Relaxed crystal structures

Sr2Au3Zn5 (Ibam), relaxed in r2SCAN:
{"group": "Ibam", "cell": {"a": 10.646, "b": 12.513, "c": 6.276}, "sites": [["Sr", "8j", 0.2345, 0.1258, 0], ["Au", "4a", 0, 0, 0.25], ["Au", "8j", 0.1485, 0.3844, 0], ["Zn", "4b", 0.5, 0, 0.25], ["Zn", "8g", 0, 0.2738, 0.25], ["Zn", "8j", 0.1096, 0.8606, 0]]}

Ba2Au3Pb5 (Ibam), relaxed in r2SCAN:
{"group": "Ibam", "cell": {"a": 11.736, "b": 14.335, "c": 7.178}, "sites": [["Ba", "8j", 0.2433, 0.1257, 0], ["Au", "4a", 0, 0, 0.25], ["Au", "8j", 0.1299, 0.3769, 0], ["Pb", "4b", 0.5, 0, 0.25], ["Pb", "8g", 0, 0.2575, 0.25], ["Pb", "8j", 0.1332, 0.8882, 0]]}

Sr2Cu3Ge5 (Ibam), relaxed in r2SCAN:
{"group": "Ibam", "cell": {"a": 10.349, "b": 12.145, "c": 6.049}, "sites": [["Sr", "8j", 0.2434, 0.3738, 0], ["Cu", "4a", 0, 0, 0.25], ["Cu", "8j", 0.1221, 0.6311, 0], ["Ge", "4b", 0.5, 0, 0.25], ["Ge", "8g", 0, 0.2419, 0.25], ["Ge", "8j", 0.1411, 0.1145, 0]]}

Li3Sr2Sn5 (Ibam), relaxed in r2SCAN:
{"group": "Ibam", "cell": {"a": 12.153, "b": 13.02, "c": 6.58}, "sites": [["Li", "4a", 0, 0, 0.25], ["Li", "8j", 0.1285, 0.3739, 0], ["Sr", "8j", 0.2429, 0.6276, 0], ["Sn", "4b", 0.5, 0, 0.25], ["Sn", "8g", 0, 0.2422, 0.25], ["Sn", "8j", 0.1488, 0.8841, 0]]}

Li3Sr2Ge5 (Ibam), relaxed in r2SCAN:
{"group": "Ibam", "cell": {"a": 11.116, "b": 12.284, "c": 6.059}, "sites": [["Li", "4a", 0, 0, 0.25], ["Li", "8j", 0.1241, 0.371, 0], ["Sr", "8j", 0.2412, 0.6243, 0], ["Ge", "4b", 0.5, 0, 0.25], ["Ge", "8g", 0, 0.2344, 0.25], ["Ge", "8j", 0.1419, 0.8758, 0]]}

Sr2Cu3Sn5 (Ibam), relaxed in r2SCAN:
{"group": "Ibam", "cell": {"a": 11.2, "b": 12.988, "c": 6.521}, "sites": [["Cu", "4a", 0, 0, 0.25], ["Cu", "8j", 0.1267, 0.3728, 0], ["Sr", "8j", 0.2522, 0.1315, 0], ["Sn", "4b", 0.5, 0, 0.25], ["Sn", "8g", 0, 0.2506, 0.25], ["Sn", "8j", 0.1449, 0.8942, 0]]}
